Relaxed structures from a DFT study of an O vacancy in amorphous Ga-Zn oxide (Ga:Zn = 1:5)

They can include metastable forms and reference structures, such as a clean host or a free molecule. Learned potentials proposed many of the starting structures, and made any amorphous part.

A periodic cell (Ga12O77Zn60, charge +2), relaxed in r2SCAN:
149
Lattice="12.244 0 0 0 12.244 0 0 0 12.244" pbc="T T T"
Zn 9.297 4.562 0.018
Zn 7.616 2.364 0.205
Ga 0.999 3.558 0.266
Ga 3.873 8.189 0.321
Zn 5.716 10.119 0.321
O 10.246 10.068 0.285
O 4.894 11.859 0.305
O 7.596 10.442 0.477
O 9.619 2.611 0.619
O 0.022 0.356 0.733
O 0.961 5.347 0.661
Ga 8.823 9.062 0.831
Zn 5.932 4.757 1.079
Zn 2.846 5.678 1.142
Zn 11.585 6.317 1.31
O 9.844 5.519 1.583
O 5.277 8.664 1.61
Zn 11.147 11.293 1.594
O 0.261 9.857 1.733
O 3.015 1.282 1.8
O 0.457 2.807 1.842
Zn 2.164 9.687 1.765
O 4.212 4.576 1.851
O 2.713 7.597 1.854
Ga 1.121 1.072 2.002
O 9.349 12.155 1.997
Zn 4.256 12.031 2.177
Ga 9.337 1.777 2.271
O 7.511 2.234 2.253
Zn 7.69 11.136 2.404
O 6.573 5.933 2.561
O 8.318 9.057 2.658
Zn 6.737 7.837 2.799
Zn 3.593 2.879 2.899
Zn 8.504 5.51 2.906
O 12.205 6.887 3.075
O 5.922 11.324 3.079
O 3.242 10.512 3.159
Zn 12.026 8.885 3.26
Zn 4.928 9.576 3.378
Zn 0.139 3.61 3.546
Zn 4.99 5.298 3.579
Zn 1.939 7.146 3.56
O 0.83 0.386 3.664
O 10.415 2.142 3.684
Ga 6.886 2.739 3.922
O 2.068 3.618 3.942
O 5.173 3.379 4.082
O 8.004 4.164 4.389
Zn 10.839 6.415 4.364
O 8.885 6.708 4.468
Zn 9.098 8.673 4.459
O 3.477 6.174 4.566
O 5.983 8.471 4.585
Zn 11.496 0.816 4.657
O 1.282 8.612 4.721
O 10.908 9.25 4.726
O 4.057 1.051 4.774
O 11.297 4.541 4.804
Zn 5.694 12.096 4.827
Zn 2.521 10.065 4.947
Zn 2.148 0.815 5.021
O 7.088 1.226 4.972
Zn 9.718 3.453 4.976
Ga 2.63 4.684 5.294
Zn 7.642 5.646 5.691
Zn 4.653 7.429 5.7
O 10.332 0.031 5.936
Zn 8.643 0.825 5.974
Ga 4.748 2.205 6.071
Ga 12.226 8.616 6.072
O 0.515 1.712 6.178
O 3.672 9.018 6.241
O 2.126 11.48 6.243
O 11.27 6.993 6.296
Zn 6.685 9.341 6.325
O 8.668 9.132 6.395
O 5.74 11.018 6.439
O 3.546 3.58 6.482
O 5.869 6.124 6.52
O 9.308 2.644 6.686
O 1.397 4.975 6.658
Zn 11.696 5.092 6.67
O 6.155 3.202 6.815
Zn 9.987 10.593 6.774
Zn 0.456 11.918 7.137
Zn 1.653 2.958 7.152
Zn 9.628 7.477 7.205
O 11.844 10.084 7.206
Zn 3.824 11.246 7.174
Zn 11.087 2.084 7.5
Zn 4.948 4.656 7.512
O 8.486 5.95 7.499
O 4.462 0.928 7.554
Ga 7.678 2.707 7.667
O 1.109 8.045 7.782
O 7.804 0.869 7.917
Ga 2.888 8.626 7.858
Zn 6.152 12.179 7.97
Zn 1.77 6.165 8.149
O 11.125 4.009 8.158
Zn 6.798 6.796 8.177
O 3.578 6.982 8.335
O 6.716 8.767 8.367
O 11.928 0.666 8.628
Zn 9.309 4.757 8.845
Zn 8.498 9.363 8.811
O 9.46 10.966 8.766
O 2.132 2.603 8.925
Zn 11.936 8.945 8.886
O 3.421 10.088 8.878
O 10.12 8.127 9.064
Zn 3.701 1.449 9.243
O 7.874 3.521 9.262
O 4.54 4.452 9.395
Zn 5.28 9.617 9.496
Zn 8.622 0.385 9.595
O 6.059 11.373 9.719
Zn 11.166 11.424 9.748
O 1.28 5.377 9.838
Zn 0.924 1.433 9.948
Zn 11.832 4.388 9.938
O 6.368 6.244 9.978
Zn 4.384 6.391 9.995
Zn 2.792 4.01 10.117
Zn 6.323 4.179 10.224
O 0.309 10.142 10.308
O 2.447 0.375 10.572
O 10.117 5.203 10.602
Zn 2.3 10.694 10.589
O 4.904 1.854 10.734
Zn 10.173 7.16 10.791
O 10.122 0.35 10.869
Ga 5.817 0.318 11.097
O 12.234 2.844 11.094
Zn 6.909 7.573 11.181
O 5.316 8.665 11.219
Zn 1.277 6.617 11.334
O 7.567 0.813 11.375
O 3.307 6.658 11.613
O 11.841 7.458 11.842
O 2.692 3.308 11.915
O 8.598 7.673 11.925
Zn 3.375 1.465 12.011
Zn 11.049 1.593 12.012
O 7.163 4.203 12.057
Zn 12.06 9.38 12.058
O 2.729 9.604 12.15
Zn 8.944 11.75 12.15

A periodic cell (Ga12O77Zn60, charge +2), relaxed in HSE06:
149
Lattice="12.244 0 0 0 12.244 0 0 0 12.244" pbc="T T T"
Zn 9.295 4.558 0.015
Zn 7.615 2.362 0.218
Ga 0.997 3.557 0.262
Ga 3.869 8.196 0.316
Zn 5.715 10.118 0.324
O 10.241 10.07 0.3
O 4.901 11.86 0.313
O 7.593 10.444 0.48
O 9.613 2.607 0.628
O 0.962 5.341 0.651
O 0.016 0.374 0.752
Ga 8.816 9.071 0.829
Zn 5.945 4.764 1.086
Zn 2.849 5.689 1.121
Zn 11.586 6.309 1.307
O 9.839 5.521 1.575
O 5.271 8.663 1.607
Zn 11.151 11.298 1.591
O 0.259 9.856 1.735
O 3.011 1.283 1.807
O 0.466 2.819 1.845
O 4.212 4.586 1.83
O 2.718 7.597 1.85
Zn 2.163 9.686 1.761
Ga 1.12 1.088 2.011
O 9.342 12.16 1.998
Zn 4.252 12.028 2.178
Ga 9.325 1.776 2.277
O 7.51 2.248 2.261
Zn 7.688 11.127 2.406
O 6.577 5.939 2.558
O 8.315 9.055 2.652
Zn 6.727 7.841 2.801
Zn 3.59 2.901 2.877
Zn 8.506 5.511 2.91
O 12.213 6.873 3.072
O 5.922 11.327 3.086
O 3.239 10.509 3.161
Zn 12.038 8.865 3.252
Zn 4.932 9.584 3.37
Zn 0.152 3.628 3.547
Zn 4.986 5.292 3.562
Zn 1.947 7.144 3.557
O 0.828 0.402 3.666
O 10.399 2.138 3.686
Ga 6.88 2.743 3.931
O 2.075 3.631 3.942
O 5.171 3.381 4.051
O 7.998 4.167 4.396
Zn 10.852 6.419 4.375
O 8.895 6.707 4.464
Zn 9.097 8.671 4.456
O 3.481 6.166 4.566
O 5.978 8.472 4.587
Zn 11.493 0.832 4.659
O 1.283 8.605 4.722
O 10.912 9.218 4.713
O 4.063 1.047 4.808
O 11.291 4.538 4.802
Zn 5.711 12.113 4.83
Zn 2.516 10.058 4.948
Zn 2.148 0.804 5.022
O 7.114 1.225 4.957
Zn 9.712 3.451 4.971
Ga 2.643 4.679 5.296
Zn 7.651 5.657 5.693
Zn 4.652 7.424 5.697
O 10.337 0.018 5.928
Zn 8.656 0.829 5.982
Ga 4.726 2.18 6.115
Ga 12.223 8.611 6.061
O 0.516 1.719 6.187
O 3.673 9.018 6.241
O 2.122 11.475 6.242
O 11.283 6.989 6.304
Zn 6.69 9.35 6.327
O 8.672 9.137 6.39
O 5.745 11.024 6.439
O 3.546 3.575 6.484
O 5.873 6.123 6.528
O 9.308 2.644 6.688
O 1.411 4.976 6.655
Zn 11.71 5.084 6.658
O 6.146 3.175 6.81
Zn 9.991 10.593 6.784
Zn 0.449 11.913 7.133
Zn 1.655 2.968 7.162
Zn 9.639 7.48 7.2
O 11.845 10.072 7.195
Zn 3.825 11.235 7.164
Zn 11.094 2.083 7.499
Zn 4.957 4.645 7.508
O 8.494 5.96 7.497
O 4.456 0.91 7.578
Ga 7.674 2.699 7.657
O 1.115 8.049 7.782
O 7.804 0.871 7.92
Ga 2.888 8.627 7.853
Zn 6.156 12.175 7.976
Zn 1.775 6.173 8.147
O 11.134 4.006 8.152
Zn 6.807 6.803 8.175
O 3.577 6.99 8.331
O 6.726 8.772 8.369
O 11.932 0.661 8.63
Zn 9.316 4.75 8.833
Zn 8.511 9.359 8.816
O 9.457 10.97 8.767
O 2.137 2.595 8.928
Zn 11.939 8.944 8.877
O 3.422 10.081 8.874
O 10.12 8.127 9.062
O 7.866 3.532 9.234
Zn 3.686 1.422 9.263
O 4.544 4.46 9.394
Zn 5.284 9.623 9.498
Zn 8.612 0.38 9.604
O 6.059 11.377 9.727
O 1.281 5.375 9.831
Zn 11.156 11.432 9.75
Zn 0.922 1.439 9.947
Zn 11.83 4.387 9.935
O 6.366 6.253 9.974
Zn 4.383 6.395 9.985
Zn 2.798 4.002 10.116
Zn 6.335 4.199 10.218
O 0.293 10.137 10.308
O 2.431 0.367 10.58
O 10.114 5.202 10.595
Zn 2.284 10.686 10.587
O 4.893 1.837 10.743
Zn 10.167 7.157 10.793
O 10.114 0.35 10.878
Ga 5.817 0.317 11.106
O 12.23 2.846 11.098
Zn 6.9 7.576 11.181
O 5.314 8.671 11.222
Zn 1.273 6.606 11.329
O 7.56 0.815 11.38
O 3.308 6.671 11.606
O 11.839 7.455 11.837
O 2.682 3.298 11.912
O 8.592 7.694 11.916
Zn 3.368 1.457 12.015
Zn 11.041 1.598 12.015
O 7.159 4.196 12.054
Zn 12.043 9.372 12.061
O 2.739 9.613 12.153
Zn 8.939 11.762 12.169

A periodic cell (Ga12O77Zn60, charge +2), relaxed in r2SCAN:
149
Lattice="12.244 0 0 0 12.244 0 0 0 12.244" pbc="T T T"
O 10.183 9.97 0.205
O 5.097 0.083 0.331
Ga 0.854 3.454 0.271
Ga 3.848 8.218 0.333
O 0.779 5.252 0.611
Ga 8.664 9.034 0.607
Zn 5.799 10.59 0.732
Zn 2.742 5.528 0.83
O 12.095 0.225 0.945
O 9.673 2.482 0.914
Zn 11.451 6.242 1.282
Zn 5.907 4.188 1.397
O 9.66 5.586 1.517
O 5.289 8.876 1.47
O 0.385 9.723 1.583
O 3.017 1.209 1.747
Zn 2.206 10.198 1.696
Zn 10.993 11.007 1.727
O 4.036 4.529 1.822
O 9.169 12.05 1.832
O 3.13 7.253 1.944
O 0.818 2.735 1.965
Ga 1.129 0.889 2.063
Zn 4.937 0.846 2.224
Zn 2.933 3.075 2.448
O 6.408 6.016 2.394
O 8.212 9.128 2.438
Ga 9.628 1.505 2.451
O 5.888 2.588 2.601
Zn 6.675 7.928 2.612
Zn 8.349 5.685 2.869
Zn 4.511 6.118 2.913
Zn 7.861 11.162 2.947
O 5.875 11.476 2.886
O 12.149 6.96 2.983
Zn 12.034 8.917 3.226
Zn 4.875 9.744 3.259
O 3.113 10.268 3.303
Zn 1.88 7.209 3.451
O 1.072 0.02 3.668
O 11 1.654 3.654
O 10.694 10.237 3.685
O 8.417 1.782 3.843
Ga 6.919 2.83 4.072
Zn 0.243 2.948 4.12
O 2.168 3.475 4.154
Zn 9.286 8.893 4.18
Zn 10.855 6.26 4.251
O 8.995 6.925 4.318
Zn 11.5 12.055 4.323
O 7.913 4.389 4.353
O 5.985 8.603 4.414
O 3.396 6.279 4.547
Zn 9.652 3.279 4.718
O 11.201 4.397 4.732
O 1.1 8.593 4.725
O 4.162 1.048 4.787
Zn 5.697 11.989 4.838
O 7.713 11.445 4.878
Zn 2.391 10.063 5.012
Zn 2.186 0.84 5.057
Ga 2.792 4.692 5.323
Zn 8.869 0.587 5.532
Zn 4.703 7.572 5.549
Zn 7.682 5.884 5.611
Zn 7.022 9.735 5.751
O 0.677 1.891 5.932
O 6.476 2.359 5.858
O 10.698 12.193 6.094
Ga 4.637 2.118 6.21
O 11.314 6.899 6.202
O 3.521 8.935 6.246
O 8.854 9.124 6.19
Ga 0.289 8.277 6.32
O 2.132 11.485 6.322
O 9.346 2.395 6.429
O 4.055 3.847 6.411
O 5.899 6.338 6.505
O 5.606 10.889 6.498
O 1.481 4.998 6.611
Zn 11.662 4.952 6.571
Zn 9.973 10.575 6.886
Zn 11.152 1.77 7.129
Zn 9.69 7.547 7.123
O 11.83 9.819 7.089
Zn 0.403 11.686 7.097
Ga 7.727 2.456 7.32
Zn 1.282 3.075 7.31
Zn 3.797 11.15 7.256
O 8.507 6.074 7.379
O 4.513 0.92 7.621
Zn 4.762 5.171 7.677
O 7.877 0.688 7.841
O 11.566 3.605 7.937
Ga 3.001 8.513 7.93
Zn 6.213 12.046 7.936
O 1.191 7.929 7.952
Zn 6.83 7.041 8.075
Zn 1.767 6.014 8.227
O 3.618 6.832 8.325
O 12.058 0.547 8.564
O 7.333 3.467 8.739
O 9.637 10.925 8.815
O 2.184 2.604 8.88
Zn 11.957 8.959 8.936
O 3.444 9.985 8.948
O 10.198 8.102 9.007
O 6.929 8.726 9.031
Zn 8.424 5.035 9.058
Zn 8.649 9.398 9.15
Zn 3.686 1.424 9.258
Zn 8.786 0.404 9.491
O 4.384 4.651 9.535
O 5.79 11.502 9.726
Zn 11.506 4.189 9.792
O 1.018 5.235 9.797
O 6.746 5.974 9.77
Zn 5.301 9.681 9.823
Zn 11.31 11.462 9.844
Zn 0.93 1.453 9.888
Zn 2.652 4.023 10.129
Zn 6.018 3.826 10.229
Zn 4.359 6.512 10.165
O 0.388 10.103 10.335
O 9.824 5.111 10.422
O 2.478 0.392 10.57
O 4.965 2.082 10.627
Zn 10.17 7.062 10.636
Zn 2.349 10.687 10.584
O 10.158 0.325 10.882
Zn 6.918 7.578 10.852
Ga 5.915 0.549 11.002
O 5.084 8.159 11.044
O 12.118 2.74 11.088
O 7.689 0.943 11.167
Zn 1.037 6.516 11.238
O 2.956 6.774 11.56
O 11.683 7.393 11.795
O 8.539 7.461 11.846
O 2.592 3.291 11.916
Zn 3.387 1.436 12.024
Zn 12.01 9.3 12.039
Zn 11.035 1.476 12.138
Zn 8.09 2.5 12.146
O 7.07 4.11 12.065
Zn 8.706 5.304 12.145
O 7.484 10.256 12.08
Zn 8.854 11.684 12.093
O 2.948 9.804 12.221

A periodic cell (Ga12O77Zn60, charge +2), relaxed in HSE06:
149
Lattice="12.244 0 0 0 12.244 0 0 0 12.244" pbc="T T T"
O 10.178 9.965 0.212
O 5.097 0.084 0.331
Ga 0.86 3.454 0.268
Ga 3.851 8.217 0.323
O 0.785 5.247 0.61
Ga 8.66 9.038 0.611
Zn 5.803 10.59 0.732
Zn 2.744 5.534 0.829
O 9.663 2.471 0.917
O 12.089 0.238 0.96
Zn 11.455 6.24 1.281
Zn 5.91 4.193 1.408
O 9.66 5.585 1.513
O 5.282 8.878 1.466
O 0.386 9.725 1.573
O 3.01 1.21 1.746
Zn 2.208 10.187 1.685
Zn 10.996 11.004 1.722
O 4.033 4.526 1.817
O 9.168 12.053 1.841
O 3.131 7.253 1.939
O 0.82 2.742 1.96
Ga 1.124 0.903 2.066
Zn 4.938 0.851 2.219
Zn 2.925 3.077 2.447
O 6.41 6.022 2.403
O 8.208 9.124 2.436
Ga 9.629 1.503 2.453
O 5.896 2.592 2.61
Zn 6.662 7.938 2.616
Zn 8.354 5.692 2.872
Zn 4.503 6.111 2.903
Zn 7.857 11.163 2.949
O 5.871 11.48 2.889
O 12.149 6.963 2.983
Zn 12.052 8.925 3.22
Zn 4.867 9.753 3.245
O 3.101 10.256 3.3
Zn 1.881 7.199 3.451
O 1.066 0.04 3.666
O 10.99 1.66 3.658
O 10.702 10.232 3.68
O 8.417 1.787 3.839
Ga 6.926 2.835 4.077
Zn 0.242 2.947 4.134
O 2.165 3.479 4.154
Zn 9.286 8.895 4.179
Zn 10.865 6.258 4.255
O 9.006 6.924 4.318
Zn 11.499 12.059 4.321
O 7.917 4.389 4.357
O 5.973 8.61 4.412
O 3.396 6.268 4.545
Zn 9.652 3.278 4.723
O 11.201 4.397 4.737
O 1.098 8.583 4.73
O 4.168 1.054 4.798
Zn 5.704 11.999 4.842
O 7.716 11.45 4.877
Zn 2.394 10.046 5.013
Zn 2.188 0.829 5.059
Ga 2.794 4.686 5.323
Zn 8.876 0.596 5.522
Zn 4.702 7.567 5.546
Zn 7.682 5.886 5.612
Zn 7.019 9.744 5.744
O 0.683 1.89 5.943
O 6.479 2.367 5.86
O 10.696 12.19 6.091
Ga 4.644 2.12 6.214
O 11.322 6.901 6.207
O 8.852 9.127 6.189
Ga 0.29 8.277 6.321
O 3.525 8.929 6.251
O 2.131 11.475 6.317
O 9.343 2.394 6.434
O 4.056 3.844 6.407
O 5.899 6.342 6.509
O 5.607 10.897 6.498
Zn 11.674 4.949 6.565
O 1.491 4.996 6.613
Zn 9.978 10.573 6.889
Zn 11.157 1.769 7.125
Zn 9.696 7.547 7.117
O 11.834 9.815 7.089
Zn 0.405 11.686 7.098
Zn 3.796 11.145 7.249
Ga 7.728 2.454 7.322
Zn 1.277 3.081 7.321
O 8.506 6.085 7.378
O 4.508 0.924 7.618
Zn 4.762 5.168 7.675
O 7.867 0.698 7.852
O 11.565 3.607 7.938
O 1.195 7.933 7.945
Ga 3.002 8.51 7.929
Zn 6.204 12.056 7.94
Zn 6.835 7.042 8.077
Zn 1.771 6.02 8.226
O 3.617 6.834 8.329
O 12.064 0.544 8.566
O 7.335 3.472 8.731
O 9.625 10.927 8.812
O 2.188 2.603 8.882
Zn 11.96 8.956 8.93
O 3.442 9.978 8.941
O 10.201 8.1 9.008
O 6.936 8.728 9.029
Zn 8.417 5.04 9.055
Zn 8.663 9.387 9.156
Zn 3.685 1.421 9.259
Zn 8.77 0.397 9.501
O 4.386 4.651 9.534
O 5.786 11.502 9.729
Zn 11.51 4.187 9.794
O 1.024 5.236 9.792
O 6.74 5.979 9.767
Zn 5.303 9.676 9.805
Zn 11.293 11.468 9.835
Zn 0.937 1.457 9.885
Zn 2.657 4.018 10.131
Zn 6.016 3.816 10.222
Zn 4.365 6.512 10.163
O 0.373 10.104 10.33
O 9.822 5.116 10.416
O 2.476 0.387 10.568
O 4.966 2.072 10.623
Zn 10.171 7.062 10.643
Zn 2.338 10.682 10.579
Zn 6.918 7.582 10.844
O 10.149 0.325 10.888
Ga 5.91 0.543 11.004
O 5.086 8.162 11.044
O 12.121 2.74 11.096
O 7.679 0.937 11.174
Zn 1.045 6.502 11.241
O 2.966 6.771 11.561
O 11.693 7.388 11.787
O 8.537 7.473 11.845
O 2.591 3.284 11.915
Zn 3.382 1.427 12.022
Zn 12 9.295 12.037
Zn 11.029 1.478 12.137
O 7.072 4.105 12.069
Zn 8.708 5.302 12.142
O 7.487 10.26 12.09
Zn 8.856 11.687 12.108
Zn 8.081 2.491 12.153
O 2.945 9.793 12.212

A periodic cell (Ga12O77Zn60, charge +2), relaxed in r2SCAN:
149
Lattice="12.244 0 0 0 12.244 0 0 0 12.244" pbc="T T T"
O 2.844 9.841 0.028
Ga 1.028 3.541 0.235
Ga 3.817 8.304 0.348
O 10.206 9.961 0.273
O 4.973 12.221 0.25
Zn 7.628 2.332 0.416
O 0.062 0.368 0.719
O 0.886 5.313 0.667
Ga 8.803 8.926 0.793
Zn 5.836 10.587 0.823
O 9.487 2.409 0.952
Zn 5.826 4.391 1.126
Zn 2.716 5.845 1.184
Zn 11.474 6.202 1.32
O 9.691 5.519 1.494
O 5.252 8.85 1.522
Zn 11.223 11.24 1.513
O 0.271 9.786 1.741
O 3.125 1.377 1.818
O 4.053 4.674 1.814
Ga 1.225 1.073 1.946
O 0.616 2.815 1.853
Zn 2.189 9.857 1.87
O 6.3 2.507 1.958
O 2.745 7.72 1.953
O 9.421 11.937 1.995
Zn 5.127 0.852 2.071
Ga 9.501 1.502 2.524
O 6.489 5.937 2.457
Zn 6.601 7.852 2.648
O 8.274 9.013 2.587
Zn 3.424 3.067 2.82
O 6.029 11.425 2.776
Zn 8.411 5.564 2.868
O 12.137 6.853 3.042
Zn 7.998 11.05 3.005
Zn 11.983 8.844 3.28
Zn 4.887 9.807 3.302
O 3.134 10.497 3.434
Zn 4.917 5.37 3.494
O 1.022 0.268 3.561
Zn 0.129 3.489 3.613
Zn 1.88 7.087 3.558
O 10.802 2.067 3.692
O 8.116 1.514 3.77
Ga 6.75 2.822 3.897
O 2.032 3.65 4.065
O 5.001 3.502 4.165
O 7.954 4.218 4.321
Zn 2.721 0.071 4.38
Zn 10.822 6.363 4.382
O 8.867 6.727 4.435
O 5.967 8.598 4.433
Zn 9.078 8.641 4.463
O 4.421 0.918 4.566
O 3.46 6.206 4.588
Zn 11.888 0.814 4.747
Zn 9.66 3.318 4.815
O 11.196 4.497 4.791
O 1.186 8.461 4.77
O 10.854 9.213 4.762
Zn 5.985 12.028 4.837
O 7.837 11.257 4.94
Zn 2.467 9.793 5.132
Zn 8.892 0.62 5.412
Ga 2.702 4.691 5.374
Zn 4.742 7.493 5.54
Zn 7.691 5.653 5.657
Ga 4.665 2.203 5.932
O 6.524 2.199 5.892
Zn 6.949 9.681 5.869
O 10.636 12.234 5.977
Ga 12.168 8.537 6.117
O 2.151 11.451 6.163
O 0.422 1.814 6.284
O 11.298 6.883 6.313
O 3.683 8.875 6.325
O 9.285 2.36 6.48
O 5.896 6.219 6.543
O 5.614 10.933 6.501
O 3.759 3.709 6.612
Zn 11.656 4.904 6.645
O 8.649 9.036 6.613
O 1.39 4.896 6.691
Zn 10.03 10.594 6.771
Zn 0.476 11.941 7.063
Zn 1.661 2.902 7.162
O 11.894 10.022 7.221
Zn 3.768 11.211 7.198
Zn 9.745 7.438 7.287
O 4.4 0.961 7.444
Zn 11.021 1.934 7.426
Ga 7.647 2.477 7.353
O 8.474 6.016 7.447
Zn 4.679 5.136 7.704
Zn 6.931 7.109 7.915
O 1.104 7.963 7.859
Ga 2.887 8.489 7.907
Zn 6.125 12.159 7.906
O 10.927 3.906 8.141
O 7.69 0.883 8.219
Zn 1.596 6.089 8.196
O 3.534 6.801 8.367
O 7.38 3.731 8.649
O 12.011 0.622 8.671
Zn 9.102 4.649 8.735
O 9.572 11.003 8.764
O 2.187 2.675 8.939
Zn 12.006 8.984 8.928
Zn 8.621 9.415 8.864
O 3.341 9.992 8.904
O 10.217 8.143 9.08
O 6.932 8.541 9.117
Zn 3.663 1.403 9.151
O 4.654 4.776 9.638
Zn 8.758 0.4 9.661
Zn 5.138 9.637 9.671
O 5.854 11.372 9.67
Zn 11.25 11.452 9.819
Zn 11.635 4.293 9.932
O 1.134 5.271 9.861
Zn 0.94 1.503 9.967
Zn 2.833 4.079 10.12
Zn 6.15 3.579 10.177
Zn 4.249 6.6 10.211
O 0.344 10.112 10.402
O 2.51 0.399 10.518
O 5.043 1.964 10.473
O 9.881 5.168 10.473
Zn 2.274 10.721 10.631
Zn 10.128 7.119 10.711
O 10.151 0.288 10.99
Ga 5.906 0.406 10.958
O 5.07 8.21 11.034
O 12.152 2.82 11.138
Zn 6.981 8.283 11.133
Zn 1.086 6.556 11.309
O 7.616 0.793 11.459
O 2.998 6.807 11.679
O 2.698 3.217 11.834
O 7.066 4.135 11.903
O 11.695 7.388 11.863
O 8.512 7.451 11.917
Zn 3.416 1.39 12.007
Zn 8.788 5.099 12.12
Zn 12.033 9.28 12.093
Zn 10.951 1.627 12.15
O 7.498 10.055 12.19
Zn 8.871 11.598 12.188

A periodic cell (Ga12O77Zn60, charge +2), relaxed in r2SCAN:
149
Lattice="12.244 0 0 0 12.244 0 0 0 12.244" pbc="T T T"
O 2.851 9.875 0.03
Ga 1.04 3.567 0.229
O 4.966 0.014 0.255
Ga 3.817 8.334 0.349
O 10.206 10.024 0.281
Zn 7.525 2.251 0.444
O 0.043 0.413 0.725
O 0.898 5.338 0.665
Ga 8.796 8.999 0.805
Zn 5.824 10.621 0.834
O 9.441 2.495 0.892
Zn 5.849 4.431 1.115
Zn 2.726 5.874 1.179
Zn 11.485 6.224 1.327
O 9.736 5.459 1.519
O 5.252 8.878 1.527
Zn 11.219 11.279 1.522
O 0.263 9.817 1.739
O 3.108 1.411 1.819
O 0.608 2.854 1.847
O 4.072 4.709 1.803
Zn 2.181 9.885 1.865
Ga 1.212 1.113 1.951
O 6.268 2.509 1.982
O 2.745 7.747 1.954
O 9.409 12.018 1.967
Zn 5.078 0.863 2.109
O 6.494 5.973 2.45
Ga 9.5 1.583 2.489
Zn 6.614 7.89 2.649
O 8.275 9.076 2.602
Zn 3.429 3.108 2.808
Zn 8.411 5.601 2.846
O 6.017 11.454 2.788
O 12.137 6.883 3.045
Zn 7.998 11.117 3
Zn 11.986 8.874 3.282
Zn 4.879 9.827 3.309
O 3.126 10.52 3.435
Zn 4.925 5.404 3.489
O 1.008 0.295 3.559
Zn 0.132 3.542 3.604
Zn 1.882 7.114 3.559
O 10.805 2.114 3.663
O 8.133 1.565 3.757
Ga 6.746 2.852 3.904
O 2.036 3.694 4.051
O 4.995 3.537 4.17
O 7.947 4.254 4.317
Zn 2.702 0.091 4.388
Zn 10.815 6.395 4.38
O 8.862 6.76 4.419
O 5.967 8.623 4.436
Zn 9.077 8.677 4.469
O 4.407 0.945 4.554
O 3.466 6.237 4.587
Zn 11.875 0.858 4.739
Zn 9.654 3.354 4.802
O 11.193 4.529 4.788
O 1.181 8.479 4.78
O 10.857 9.242 4.763
Zn 5.973 12.052 4.842
O 7.836 11.297 4.939
Zn 2.463 9.81 5.132
Zn 8.901 0.647 5.403
Ga 2.709 4.721 5.37
Zn 4.746 7.521 5.548
Zn 7.697 5.686 5.655
Ga 4.658 2.23 5.922
O 6.52 2.213 5.879
Zn 6.954 9.709 5.87
O 10.644 0.006 5.98
Ga 12.156 8.56 6.122
O 2.136 11.466 6.166
O 0.417 1.848 6.272
O 11.283 6.908 6.317
O 3.675 8.895 6.332
O 9.291 2.387 6.464
O 5.9 6.243 6.547
O 5.602 10.949 6.49
O 3.758 3.735 6.613
Zn 11.656 4.932 6.639
O 8.648 9.052 6.614
O 1.391 4.923 6.685
Zn 10.015 10.615 6.785
Zn 0.452 11.947 7.056
Zn 1.658 2.928 7.156
O 11.871 10.025 7.245
Zn 3.757 11.219 7.199
Ga 7.652 2.487 7.338
Zn 9.74 7.452 7.313
O 4.391 0.98 7.428
Zn 11.024 1.962 7.42
O 8.475 6.019 7.458
Zn 4.682 5.16 7.707
Zn 6.935 7.119 7.927
O 1.095 7.976 7.874
Ga 2.876 8.504 7.914
Zn 6.113 12.182 7.892
O 10.933 3.93 8.134
O 7.709 0.871 8.166
Zn 1.6 6.104 8.196
O 3.536 6.819 8.37
O 12.005 0.641 8.663
O 7.393 3.72 8.654
Zn 9.107 4.652 8.752
O 9.57 10.997 8.781
O 2.182 2.698 8.935
Zn 8.633 9.402 8.907
O 3.338 10.003 8.91
Zn 11.976 8.967 8.951
Zn 3.653 1.417 9.137
O 10.2 8.102 9.131
O 6.932 8.544 9.134
Zn 8.751 0.411 9.636
O 4.67 4.796 9.643
O 5.834 11.385 9.647
Zn 5.144 9.639 9.663
Zn 11.252 11.47 9.819
Zn 11.664 4.305 9.913
O 1.149 5.29 9.865
Zn 0.938 1.518 9.958
Zn 2.848 4.093 10.116
Zn 6.161 3.584 10.182
Zn 4.247 6.618 10.216
O 0.334 10.122 10.404
O 2.504 0.414 10.512
O 5.037 1.972 10.451
O 9.896 5.099 10.517
Zn 2.265 10.733 10.626
Zn 10.058 7.064 10.788
Ga 5.882 0.406 10.942
O 10.144 0.33 10.968
O 5.072 8.229 11.043
O 12.162 2.84 11.137
Zn 6.977 8.289 11.164
Zn 1.078 6.582 11.308
O 7.599 0.794 11.423
O 2.991 6.843 11.676
O 2.709 3.234 11.83
O 7.084 4.074 11.916
O 11.68 7.399 11.871
Zn 3.412 1.404 12.003
O 8.516 7.533 11.96
Zn 10.946 1.654 12.129
Zn 12.007 9.293 12.095
Zn 8.978 4.679 12.207
O 7.486 10.117 12.201
Zn 8.87 11.632 12.168
